Relaxed surfaces of MoB6O12 (R-3)

Miller indices refer to the conventional cell with roughly a = 7.3 Å, c = 15.7 Å. A slab's termination, or an adsorbate's site, needn't be the most stable one. Unless it was free, the lattice is the bulk crystal's, which may come from another functional.

A (0001) slab (12 B, 2 Mo and 24 O atoms), relaxed in r2SCAN+rVV10:
38
Lattice="7.2339 0 0 -3.6169 6.2647 0 0 0 22.291" pbc="T T F"
O 3.391 0.73 7.239
O 4.906 2.572 7.239
O 2.554 2.963 7.239
B 4.677 1.216 7.3
B 2.332 1.606 7.3
B 3.842 3.442 7.3
O 5.727 0.365 7.433
O 1.07 1.123 7.433
O 4.055 4.777 7.433
Mo 0 0 8.52
O -0.423 1.483 9.623
O 2.544 5.157 9.623
O -2.121 5.89 9.623
B -0.218 2.825 9.71
O 1.069 3.308 9.742
O -1.287 3.685 9.742
B 1.279 4.663 9.71
B -1.061 5.041 9.71
O 0.218 5.537 9.742
O 1.287 0.491 12.549
O 6.165 0.869 12.549
O 3.399 4.905 12.549
B 0.218 1.351 12.581
B -2.556 5.401 12.581
B 2.338 5.778 12.581
O 0.423 2.694 12.668
O -1.496 4.552 12.668
O 1.073 5.284 12.668
Mo 0 4.176 13.771
O -1.07 3.054 14.858
O 1.507 3.812 14.858
O -0.438 5.664 14.858
B 3.392 0.734 14.991
B 4.902 2.57 14.991
B 2.557 2.96 14.991
O 4.68 1.213 15.052
O 2.328 1.605 15.052
O 3.843 3.447 15.052

A (0001) slab (18 B, 3 Mo and 36 O atoms), relaxed in r2SCAN+rVV10 with the first 19 atoms held:
57
Lattice="7.2339 0 0 -3.6169 6.2647 0 0 0 27.5444" pbc="T T F"
O 1.287 0.491 12.543
O 6.165 0.869 12.543
O 3.398 4.905 12.543
B 0.218 1.35 12.579
B -2.557 5.401 12.579
B 2.339 5.779 12.579
O 0.421 2.692 12.673
O -1.496 4.554 12.673
O 1.075 5.284 12.673
Mo 0 4.176 13.772
O -1.075 3.069 14.871
O 1.496 3.799 14.871
O -0.421 5.661 14.871
B 3.399 0.738 14.965
O 4.685 1.219 15.001
O 2.33 1.598 15.001
B 4.895 2.574 14.965
B 2.557 2.952 14.965
O 3.836 3.448 15.001
O 3.391 0.73 7.239
O 4.906 2.572 7.239
O 2.554 2.963 7.239
B 4.677 1.216 7.3
B 2.332 1.606 7.3
B 3.842 3.442 7.3
O 5.727 0.365 7.433
O 1.07 1.123 7.433
O 4.055 4.777 7.433
Mo 0 0 8.52
O -0.423 1.483 9.623
O 2.544 5.157 9.623
O -2.121 5.89 9.623
B -0.218 2.825 9.71
O 1.069 3.308 9.742
O -1.287 3.685 9.742
B 1.279 4.663 9.71
B -1.061 5.041 9.71
O 0.218 5.537 9.742
O -0.218 2.816 17.803
B 1.061 3.312 17.835
B -1.279 3.69 17.835
O 1.287 4.668 17.803
O -1.069 5.045 17.803
B 0.218 5.528 17.835
O 4.04 0.605 17.922
O 2.121 2.463 17.922
O 4.69 3.196 17.922
Mo 3.617 2.088 19.025
O 2.547 0.965 20.111
O 5.124 1.723 20.111
O 3.179 3.576 20.111
B 1.285 0.482 20.245
B 6.174 0.872 20.245
B 3.392 4.911 20.245
O 0.226 1.358 20.305
O -2.554 5.39 20.305
O 2.328 5.781 20.305
